Relaxed structures from a DFT study of the aqueous cleavage of the Si-O bond of Si(OPO(OH)2)(OSiH3)2-OSiH3 (a cluster model of SiO2) by HF with H3O⁺; 3 further explicit waters, its parts already together

They can include metastable forms and fragments. Learned potentials proposed many of the starting structures.

The reactants' complex (1 F, 21 H, 11 O, 1 P and 4 Si atoms, charge +1, singlet), relaxed in B3LYP-D4 in a continuum of water:
38
pbc="F F F"
O -0.622 1.048 -2.03
P -0.403 1.946 -0.86
O -1.578 2.895 -0.5
O 0.78 2.95 -1.045
O -0.124 1.118 0.449
Si 0.645 -0.236 0.968
O 1.199 -1.047 -0.296
Si 1.373 -2.444 -1.162
O -0.478 -1.087 1.791
Si -0.443 -2.031 3.179
O 1.824 0.18 1.973
Si 3.425 0.548 2.187
F 2.919 1.865 -2.093
O 1.63 0.248 -3.281
O -2.385 -0.975 -1.825
O -3.593 1.78 0.748
O -2.939 -0.77 0.577
H -2.377 2.482 -0.039
H 1.623 2.572 -1.428
H 1.223 -3.594 -0.24
H 2.72 -2.447 -1.769
H 0.327 -2.501 -2.207
H 0.719 -2.942 3.103
H -0.335 -1.146 4.359
H -1.715 -2.782 3.193
H 4.238 -0.244 1.237
H 3.775 0.207 3.582
H 3.619 1.996 1.945
H -2.703 -0.9 -0.467
H 0.725 0.462 -2.934
H 2.407 1.137 -2.654
H 1.607 0.423 -4.236
H -1.708 -0.264 -1.972
H -1.946 -1.814 -2.037
H -3.658 2.109 1.662
H -4.458 1.963 0.343
H -2.097 -0.895 1.083
H -3.217 0.193 0.696

The products' complex (1 F, 21 H, 11 O, 1 P and 4 Si atoms, charge +1, singlet), relaxed in B3LYP-D4 in a continuum of water:
38
pbc="F F F"
O 2.707 -1.735 0.494
P 2.131 -0.297 0.452
O 2.888 0.57 -0.492
O 2.077 0.21 1.92
O 0.631 -0.418 -0.04
Si -0.945 -0.442 0.379
O -1.145 -0.548 1.953
Si -0.856 -0.598 3.58
O -1.69 -1.599 -0.428
Si -1.662 -2.894 -1.464
O -0.314 0.522 -3.056
Si -1.889 0.914 -3.468
F -1.568 0.957 -0.1
O 1.293 2.593 2.255
O 1.34 -3.577 1.617
O 0.06 3.309 -0.121
O 1.447 2.085 -1.94
H 0.912 2.627 -1.264
H 1.762 1.193 2.06
H 0.144 -1.652 3.861
H -2.137 -0.921 4.246
H -0.363 0.722 4.028
H -1.016 -2.486 -2.732
H -3.062 -3.305 -1.698
H -0.893 -3.989 -0.828
H -2.055 0.871 -4.94
H -2.08 2.285 -2.956
H -2.837 -0.031 -2.835
H 0.83 2.896 1.437
H 0.042 -0.352 -3.286
H 2.147 -2.458 0.964
H 0.621 2.611 2.955
H 1.022 -3.326 2.5
H 0.539 -3.794 1.112
H -0.138 4.25 -0.256
H -0.8 2.852 -0.119
H 2.073 1.481 -1.387
H 0.785 1.475 -2.403

An intermediate (1 F, 21 H, 11 O, 1 P and 4 Si atoms, charge +1, singlet), relaxed in B3LYP-D4 in a continuum of water:
38
pbc="F F F"
O 1.3 -2.739 -1.326
P 0.641 -1.379 -1.56
O -0.856 -1.63 -1.887
O 1.405 -0.778 -2.761
O 0.758 -0.415 -0.371
Si -0.007 0.08 1.083
O -1.64 0.301 1.034
Si -2.961 -0.636 1.358
O 0.925 0.251 2.434
Si 1.457 -0.709 3.667
O 0.292 1.746 0.63
Si 1.203 2.875 1.434
F -0.256 -1.614 1.481
O 0.79 -3.965 0.776
O 1.39 1.783 -3.199
O -2.322 0.468 -2.409
O -0.641 2.348 -1.631
H -1.445 -0.829 -2.089
H 1.384 0.224 -2.926
H -3.05 -1.786 0.429
H -4.148 0.231 1.168
H -2.935 -1.126 2.757
H 2.267 -1.836 3.145
H 2.302 0.145 4.533
H 0.319 -1.237 4.456
H 2.623 2.468 1.54
H 1.12 4.106 0.609
H 0.66 3.164 2.781
H 0.412 -3.212 1.282
H 1.602 -4.218 1.247
H -0.284 2.109 -0.676
H 1.095 -3.293 -0.444
H 2.224 2.201 -2.924
H 1.279 2.008 -4.139
H -3.195 0.468 -1.981
H -2.501 0.545 -3.362
H -1.339 1.67 -1.894
H 0.132 2.211 -2.263

An intermediate (1 F, 21 H, 11 O, 1 P and 4 Si atoms, charge +1, singlet), relaxed in B3LYP-D4 in a continuum of water:
38
pbc="F F F"
O 0.486 1.385 -2.831
P 0.962 0.396 -1.827
O 0.634 -1.1 -2.143
O 2.521 0.442 -1.726
O 0.357 0.718 -0.423
Si 0.015 0.073 1.078
O -0.23 1.146 2.29
Si -1.498 1.956 2.986
O 0.213 -1.538 1.242
Si -0.7 -2.909 1.089
O 1.856 0.261 1.559
Si 2.48 1.405 2.655
F -1.654 -0.046 0.738
O -1.868 2.338 -2.561
O -1.802 -1.734 -2.843
O -2.969 0.393 -1.583
O 3.48 -1.199 0.126
H -0.312 -1.334 -2.412
H 2.947 -0.213 -1.099
H -0.912 2.827 4.029
H -2.442 0.995 3.599
H -2.197 2.778 1.972
H -1.33 -2.976 -0.248
H -1.747 -2.942 2.137
H 0.221 -4.055 1.265
H 3.943 1.21 2.554
H 2.015 1.106 4.021
H 2.107 2.763 2.219
H -1.921 -1.826 -3.802
H -2.256 2.559 -3.425
H -0.91 2.012 -2.719
H 2.508 -0.347 1.088
H -2.061 -2.591 -2.463
H -2.646 -0.392 -2.093
H -2.411 1.46 -2.129
H -2.564 0.285 -0.695
H 4.428 -1.163 0.336
H 3.257 -2.141 0.039
